Relaxed structures from a DFT study of Si at the Σ3 (112)[1-10] symmetric tilt grain boundary in fcc Ir

They can include metastable forms and reference structures, such as a clean host or a free molecule. Learned potentials proposed many of the starting structures, and made any amorphous part.

A slab (128 Ir and 1 Si atoms), relaxed in r2SCAN with the first 16 atoms held:
129
Lattice="5.4376 6.6597 0 -5.4376 6.6597 0 0 0 37.24" pbc="T T F"
Ir -2.042 2.775 17.245
Ir 0.677 2.776 17.245
Ir -2.042 9.435 17.245
Ir 0.677 9.435 17.245
Ir -3.402 4.942 18.081
Ir -0.683 4.942 18.081
Ir 2.036 4.942 18.081
Ir -0.683 11.602 18.081
Ir -0.683 1.612 19.157
Ir -3.402 8.273 19.157
Ir -0.683 8.272 19.157
Ir 2.036 8.272 19.157
Ir -4.761 6.105 19.993
Ir -2.042 6.105 19.993
Ir 0.677 6.106 19.993
Ir 3.396 6.105 19.993
Ir -2.045 5.097 6.495
Ir 0.674 5.097 6.495
Ir 3.393 5.097 6.496
Ir 0.674 11.757 6.495
Ir -3.404 7.228 7.211
Ir -0.685 7.227 7.211
Ir 2.033 7.227 7.211
Ir 4.752 7.227 7.211
Ir -2.045 2.767 7.836
Ir 0.674 2.767 7.837
Ir -2.045 9.427 7.837
Ir 0.674 9.427 7.837
Ir -3.405 4.983 8.716
Ir -0.687 4.983 8.716
Ir 2.032 4.983 8.716
Ir -0.686 11.643 8.716
Ir -4.764 7.241 9.529
Ir -2.045 7.241 9.529
Ir 0.673 7.241 9.529
Ir 3.392 7.241 9.529
Ir -0.685 2.786 10.232
Ir 2.033 2.786 10.233
Ir -0.685 9.445 10.232
Ir 2.033 9.445 10.232
Ir -2.044 4.991 11.042
Ir 0.675 4.991 11.042
Ir 3.394 4.991 11.042
Ir 0.675 11.65 11.042
Ir -3.403 7.21 11.854
Ir -0.684 7.21 11.854
Ir 2.034 7.21 11.854
Ir 4.753 7.21 11.854
Ir -2.043 2.787 12.585
Ir 0.676 2.787 12.585
Ir -2.043 9.446 12.585
Ir 0.676 9.447 12.585
Ir -3.404 5.006 13.409
Ir -0.685 5.006 13.41
Ir 2.034 5.006 13.409
Ir -0.685 11.665 13.41
Ir -4.761 7.214 14.216
Ir -2.043 7.214 14.216
Ir 0.676 7.214 14.216
Ir 3.395 7.214 14.216
Ir -0.683 2.771 14.918
Ir 2.035 2.771 14.918
Ir -0.683 9.431 14.918
Ir 2.035 9.43 14.918
Ir -2.042 5.003 15.782
Ir 0.677 5.003 15.782
Ir 3.396 5.003 15.782
Ir 0.677 11.662 15.782
Ir -3.402 7.197 16.61
Ir -0.683 7.196 16.61
Ir 2.036 7.196 16.609
Ir 4.755 7.197 16.61
Ir -0.683 3.868 20.635
Ir 2.036 3.867 20.634
Ir -0.682 10.527 20.635
Ir 2.036 10.526 20.635
Ir 0.678 1.673 21.457
Ir -2.042 8.333 21.457
Ir 0.677 8.332 21.458
Ir 3.396 8.332 21.459
Ir -3.402 6.097 22.317
Ir -0.683 6.099 22.317
Ir 2.036 6.096 22.319
Ir 4.754 6.099 22.318
Ir -2.04 3.882 23.031
Ir 0.677 3.883 23.029
Ir -2.043 10.543 23.029
Ir 0.674 10.541 23.031
Ir -0.685 1.672 23.83
Ir -3.404 8.336 23.831
Ir -0.685 8.331 23.83
Ir 2.034 8.333 23.832
Ir -4.756 6.111 24.642
Ir -2.049 6.11 24.641
Ir 0.673 6.114 24.651
Ir 3.398 6.113 24.651
Ir -0.682 3.874 25.393
Ir 2.034 3.877 25.402
Ir -0.687 10.534 25.393
Ir 2.034 10.539 25.397
Ir 0.678 1.661 26.193
Ir -2.047 8.319 26.193
Ir 0.673 8.316 26.197
Ir 3.395 8.317 26.197
Ir -3.404 6.107 26.998
Ir -0.705 6.115 26.975
Ir 2.034 6.108 26.991
Ir 4.772 6.115 26.975
Ir -2.041 3.903 27.727
Ir 0.68 3.912 27.744
Ir -2.053 10.571 27.744
Ir 0.669 10.562 27.727
Ir -0.681 1.649 28.534
Ir -3.405 8.321 28.529
Ir -0.69 8.308 28.535
Ir 2.033 8.312 28.51
Ir -4.752 6.087 29.394
Ir -2.057 6.087 29.393
Ir 0.621 6.085 29.358
Ir 3.447 6.085 29.358
Ir -0.707 3.876 30.046
Ir -0.664 10.537 30.044
Ir 2.033 10.526 30.05
Ir 2.035 3.95 30.193
Ir 0.678 1.767 30.753
Ir -2.049 8.427 30.753
Ir 0.665 8.357 30.782
Ir 3.4 8.357 30.782
Si 2.033 6.326 31.283

A slab (127 Ir and 1 Si atoms), relaxed in r2SCAN with the first 16 atoms held:
128
Lattice="5.4376 6.6597 0 -5.4376 6.6597 0 0 0 37.24" pbc="T T F"
Ir -2.042 2.775 17.245
Ir 0.677 2.776 17.245
Ir -2.042 9.435 17.245
Ir 0.677 9.435 17.245
Ir -3.402 4.942 18.081
Ir -0.683 4.942 18.081
Ir 2.036 4.942 18.081
Ir -0.683 11.602 18.081
Ir -0.683 1.612 19.157
Ir -3.402 8.273 19.157
Ir -0.683 8.272 19.157
Ir 2.036 8.272 19.157
Ir -4.761 6.105 19.993
Ir -2.042 6.105 19.993
Ir 0.677 6.106 19.993
Ir 3.396 6.105 19.993
Ir -2.045 5.099 6.496
Ir 0.674 5.099 6.496
Ir 3.393 5.099 6.496
Ir 0.674 11.759 6.496
Ir -3.404 7.23 7.212
Ir -0.686 7.229 7.212
Ir 2.033 7.229 7.212
Ir 4.752 7.229 7.212
Ir -2.045 2.769 7.837
Ir 0.674 2.769 7.837
Ir -2.045 9.429 7.837
Ir 0.674 9.429 7.837
Ir -3.405 4.985 8.717
Ir -0.686 4.985 8.716
Ir 2.032 4.986 8.716
Ir -0.686 11.645 8.717
Ir -4.764 7.243 9.529
Ir -2.045 7.243 9.529
Ir 0.674 7.243 9.529
Ir 3.392 7.243 9.529
Ir -0.685 2.788 10.233
Ir 2.033 2.788 10.233
Ir -0.685 9.447 10.233
Ir 2.033 9.447 10.233
Ir -2.044 4.993 11.042
Ir 0.675 4.993 11.043
Ir 3.394 4.993 11.042
Ir 0.675 11.652 11.043
Ir -3.403 7.212 11.855
Ir -0.685 7.212 11.855
Ir 2.034 7.212 11.855
Ir 4.753 7.212 11.855
Ir -2.043 2.788 12.585
Ir 0.676 2.788 12.586
Ir -2.043 9.448 12.585
Ir 0.676 9.448 12.586
Ir -3.404 5.007 13.41
Ir -0.685 5.007 13.41
Ir 2.034 5.007 13.409
Ir -0.685 11.667 13.41
Ir -4.761 7.215 14.217
Ir -2.043 7.216 14.217
Ir 0.676 7.215 14.217
Ir 3.395 7.215 14.217
Ir -0.683 2.772 14.918
Ir 2.035 2.772 14.918
Ir -0.684 9.432 14.918
Ir 2.035 9.431 14.918
Ir -2.042 5.004 15.782
Ir 0.677 5.003 15.782
Ir 3.396 5.003 15.782
Ir 0.677 11.663 15.782
Ir -3.402 7.197 16.61
Ir -0.683 7.197 16.61
Ir 2.036 7.197 16.61
Ir 4.755 7.197 16.61
Ir -0.683 3.867 20.629
Ir 2.036 3.868 20.629
Ir -0.684 10.527 20.629
Ir 2.036 10.527 20.629
Ir 0.675 1.673 21.454
Ir -2.042 8.333 21.456
Ir 0.679 8.333 21.454
Ir 3.396 8.333 21.464
Ir -3.402 6.102 22.32
Ir -0.685 6.102 22.32
Ir 2.036 6.102 22.32
Ir 4.752 6.102 22.32
Ir -2.043 3.885 23.021
Ir 0.675 3.887 23.019
Ir -2.043 10.542 23.018
Ir 0.676 10.547 23.018
Ir -0.682 1.675 23.833
Ir -3.401 8.338 23.829
Ir -0.689 8.338 23.829
Ir 2.029 8.335 23.834
Ir -4.761 6.114 24.652
Ir -2.044 6.12 24.657
Ir 0.673 6.114 24.653
Ir 3.394 6.12 24.656
Ir -0.684 3.885 25.383
Ir 2.034 3.881 25.383
Ir -0.686 10.542 25.383
Ir 2.032 10.545 25.383
Ir 0.658 1.664 26.168
Ir -2.045 8.328 26.192
Ir 0.688 8.324 26.168
Ir 3.392 8.332 26.215
Ir -3.403 6.121 27.007
Ir -0.689 6.12 27.007
Ir 2.032 6.121 27.003
Ir 4.753 6.122 27.004
Ir -2.047 3.91 27.713
Ir 0.673 3.911 27.707
Ir -2.047 10.567 27.717
Ir 0.671 10.572 27.708
Ir -0.664 1.664 28.524
Ir -3.396 8.309 28.526
Ir -0.696 8.308 28.524
Ir 2.008 8.325 28.524
Ir -4.762 6.103 29.392
Ir -2.047 6.115 29.419
Ir 0.67 6.103 29.39
Ir 3.391 6.097 29.41
Ir -0.666 3.906 30.026
Ir 2.038 3.917 30.023
Ir -0.695 10.577 30.022
Ir 2.012 10.566 30.026
Si -2.047 8.438 30.619
Ir 3.39 8.442 30.74
Ir 0.638 1.764 30.754
Ir 0.705 8.425 30.753

A slab (128 Ir and 1 Si atoms), relaxed in r2SCAN with the first 16 atoms held:
129
Lattice="5.4376 6.6597 0 -5.4376 6.6597 0 0 0 37.24" pbc="T T F"
Ir -2.042 2.775 17.245
Ir 0.677 2.776 17.245
Ir -2.042 9.435 17.245
Ir 0.677 9.435 17.245
Ir -3.402 4.942 18.081
Ir -0.683 4.942 18.081
Ir 2.036 4.942 18.081
Ir -0.683 11.602 18.081
Ir -0.683 1.612 19.157
Ir -3.402 8.273 19.157
Ir -0.683 8.272 19.157
Ir 2.036 8.272 19.157
Ir -4.761 6.105 19.993
Ir -2.042 6.105 19.993
Ir 0.677 6.106 19.993
Ir 3.396 6.105 19.993
Si -3.403 6.199 5.063
Ir -1.943 5.015 6.428
Ir 0.571 11.677 6.427
Ir 0.687 5.095 6.496
Ir 3.38 5.095 6.497
Ir -0.657 7.242 7.222
Ir 2.033 7.226 7.212
Ir 4.724 7.242 7.221
Ir -3.405 7.291 7.151
Ir -2.056 2.776 7.844
Ir 0.669 2.773 7.843
Ir -2.041 9.433 7.843
Ir 0.686 9.435 7.845
Ir -3.404 4.978 8.704
Ir -0.701 5.003 8.731
Ir 2.032 4.989 8.718
Ir -0.672 11.662 8.73
Ir -4.759 7.232 9.512
Ir -2.05 7.233 9.512
Ir 0.664 7.24 9.528
Ir 3.401 7.24 9.529
Ir -0.684 2.791 10.231
Ir 2.034 2.785 10.23
Ir 2.033 9.443 10.236
Ir -0.687 9.451 10.231
Ir -2.043 4.996 11.043
Ir 0.674 11.655 11.043
Ir 0.681 4.992 11.056
Ir 3.388 4.992 11.055
Ir 2.034 7.216 11.844
Ir -3.403 7.21 11.852
Ir -0.682 7.213 11.858
Ir 4.749 7.213 11.857
Ir -2.043 2.788 12.586
Ir 0.675 2.785 12.583
Ir -2.043 9.445 12.583
Ir 0.676 9.448 12.586
Ir -3.404 5.006 13.409
Ir -0.69 5.005 13.407
Ir 2.034 5.007 13.408
Ir -0.68 11.665 13.407
Ir -4.76 7.215 14.216
Ir -2.044 7.215 14.216
Ir 0.674 7.216 14.216
Ir 3.397 7.216 14.216
Ir -0.683 2.772 14.918
Ir 2.035 2.772 14.918
Ir -0.684 9.432 14.918
Ir 2.035 9.431 14.92
Ir -2.04 5.003 15.782
Ir 0.678 5.004 15.779
Ir 3.395 5.004 15.779
Ir 0.676 11.662 15.782
Ir -3.402 7.197 16.609
Ir -0.684 7.197 16.609
Ir 2.036 7.196 16.605
Ir 4.755 7.198 16.609
Ir -0.683 3.867 20.629
Ir 2.036 3.867 20.629
Ir -0.683 10.527 20.629
Ir 2.036 10.527 20.628
Ir 0.677 1.674 21.456
Ir -2.042 8.334 21.456
Ir 0.677 8.334 21.456
Ir 3.396 8.334 21.456
Ir -3.402 6.102 22.32
Ir -0.684 6.102 22.321
Ir 2.035 6.102 22.321
Ir 4.754 6.103 22.32
Ir -2.043 3.886 23.021
Ir 0.676 3.886 23.021
Ir -2.042 10.546 23.021
Ir 0.676 10.546 23.021
Ir -0.685 1.678 23.829
Ir -3.404 8.338 23.829
Ir -0.685 8.338 23.829
Ir 2.034 8.338 23.829
Ir -4.762 6.119 24.653
Ir -2.043 6.119 24.653
Ir 0.676 6.119 24.653
Ir 3.395 6.119 24.653
Ir -0.684 3.883 25.384
Ir 2.034 3.883 25.384
Ir -0.684 10.542 25.384
Ir 2.034 10.543 25.384
Ir 0.675 1.664 26.196
Ir -2.044 8.323 26.196
Ir 0.675 8.323 26.196
Ir 3.394 8.323 26.196
Ir -3.404 6.118 27.006
Ir -0.685 6.118 27.006
Ir 2.033 6.118 27.006
Ir 4.752 6.118 27.006
Ir -2.045 3.914 27.71
Ir 0.674 3.914 27.71
Ir -2.045 10.574 27.709
Ir 0.674 10.574 27.709
Ir -0.686 1.657 28.522
Ir -3.405 8.316 28.522
Ir -0.686 8.316 28.522
Ir 2.033 8.316 28.522
Ir -4.763 6.1 29.401
Ir -2.045 6.1 29.401
Ir 0.674 6.1 29.401
Ir 3.393 6.1 29.401
Ir -0.685 3.901 30.027
Ir 2.034 3.901 30.027
Ir -0.685 10.56 30.027
Ir 2.033 10.56 30.027
Ir 0.674 1.77 30.743
Ir -2.045 8.43 30.743
Ir 0.674 8.43 30.743
Ir 3.393 8.43 30.743

A slab (127 Ir and 1 Si atoms), relaxed in r2SCAN with the first 16 atoms held:
128
Lattice="5.4376 6.6597 0 -5.4376 6.6597 0 0 0 37.24" pbc="T T F"
Ir -2.042 2.775 17.245
Ir 0.677 2.776 17.245
Ir -2.042 9.435 17.245
Ir 0.677 9.435 17.245
Ir -3.402 4.942 18.081
Ir -0.683 4.942 18.081
Ir 2.036 4.942 18.081
Ir -0.683 11.602 18.081
Ir -0.683 1.612 19.157
Ir -3.402 8.273 19.157
Ir -0.683 8.272 19.157
Ir 2.036 8.272 19.157
Ir -4.761 6.105 19.993
Ir -2.042 6.105 19.993
Ir 0.677 6.106 19.993
Ir 3.396 6.105 19.993
Ir -2.045 5.099 6.495
Ir 0.674 5.099 6.495
Ir 3.393 5.099 6.495
Ir 0.674 11.758 6.495
Ir -3.404 7.229 7.211
Ir -0.685 7.229 7.211
Ir 2.033 7.229 7.211
Ir 4.752 7.229 7.211
Ir -2.045 2.769 7.837
Ir 0.674 2.768 7.836
Ir -2.045 9.428 7.837
Ir 0.674 9.428 7.837
Ir -3.405 4.985 8.716
Ir -0.686 4.985 8.716
Ir 2.032 4.985 8.716
Ir -0.686 11.644 8.716
Ir -4.764 7.242 9.528
Ir -2.045 7.242 9.529
Ir 0.674 7.242 9.529
Ir 3.392 7.242 9.528
Ir -0.685 2.787 10.232
Ir 2.033 2.787 10.232
Ir -0.685 9.447 10.232
Ir 2.033 9.447 10.232
Ir -2.044 4.992 11.042
Ir 0.675 4.992 11.042
Ir 3.394 4.992 11.042
Ir 0.675 11.652 11.042
Ir -3.403 7.211 11.854
Ir -0.684 7.211 11.854
Ir 2.035 7.211 11.854
Ir 4.753 7.211 11.854
Ir -2.043 2.788 12.585
Ir 0.676 2.788 12.585
Ir -2.043 9.447 12.585
Ir 0.676 9.447 12.585
Ir -3.404 5.007 13.409
Ir -0.685 5.006 13.41
Ir 2.034 5.007 13.409
Ir -0.685 11.666 13.409
Ir -4.761 7.215 14.216
Ir -2.042 7.215 14.216
Ir 0.676 7.215 14.216
Ir 3.395 7.215 14.216
Ir -0.683 2.771 14.918
Ir 2.035 2.771 14.917
Ir -0.683 9.431 14.918
Ir 2.035 9.431 14.917
Ir -2.042 5.003 15.782
Ir 0.677 5.003 15.782
Ir 3.396 5.003 15.782
Ir 0.677 11.662 15.782
Ir -3.402 7.197 16.609
Ir -0.683 7.197 16.609
Ir 2.036 7.196 16.609
Ir 4.755 7.196 16.609
Ir -0.683 3.867 20.643
Ir 2.035 3.867 20.631
Ir -0.683 10.528 20.629
Ir 2.036 10.526 20.631
Ir 0.676 1.672 21.457
Ir -2.041 8.333 21.457
Ir 0.677 8.333 21.457
Ir 3.397 8.331 21.457
Ir -3.404 6.1 22.316
Ir -0.683 6.101 22.319
Ir 2.037 6.1 22.316
Ir 4.754 6.096 22.318
Ir -2.044 3.883 23.026
Ir 0.677 3.883 23.026
Ir -2.041 10.542 23.023
Ir 0.674 10.542 23.023
Ir -0.685 1.669 23.836
Ir -3.406 8.331 23.825
Ir -0.685 8.337 23.834
Ir 2.036 8.331 23.825
Ir -2.046 6.12 24.649
Ir 0.677 6.12 24.649
Ir -4.762 6.111 24.656
Ir 3.395 6.111 24.656
Ir -0.685 3.892 25.393
Ir 2.022 3.881 25.365
Ir -0.685 10.544 25.393
Ir 2.046 10.54 25.363
Ir 0.672 1.668 26.199
Ir -2.048 8.327 26.19
Ir 0.679 8.328 26.189
Ir 3.396 8.328 26.2
Ir -3.406 6.115 27.005
Ir -0.685 6.11 26.995
Ir 2.035 6.115 27.004
Ir 4.752 6.109 27.014
Ir -2.051 3.916 27.701
Ir 0.677 3.914 27.702
Ir -2.035 10.559 27.744
Ir 0.663 10.559 27.743
Ir -0.687 1.65 28.534
Ir -3.404 8.306 28.536
Ir -0.686 8.307 28.489
Ir 2.032 8.307 28.534
Ir -4.763 6.083 29.399
Ir -2.038 6.116 29.383
Ir 0.666 6.116 29.383
Ir 3.392 6.08 29.4
Si -0.685 10.644 29.944
Ir -0.686 3.906 30.038
Ir 1.959 3.906 30.028
Ir 2.105 10.566 30.028
Ir -1.978 8.609 30.716
Ir 0.609 8.604 30.715
Ir 0.667 1.768 30.761
Ir 3.398 8.428 30.761
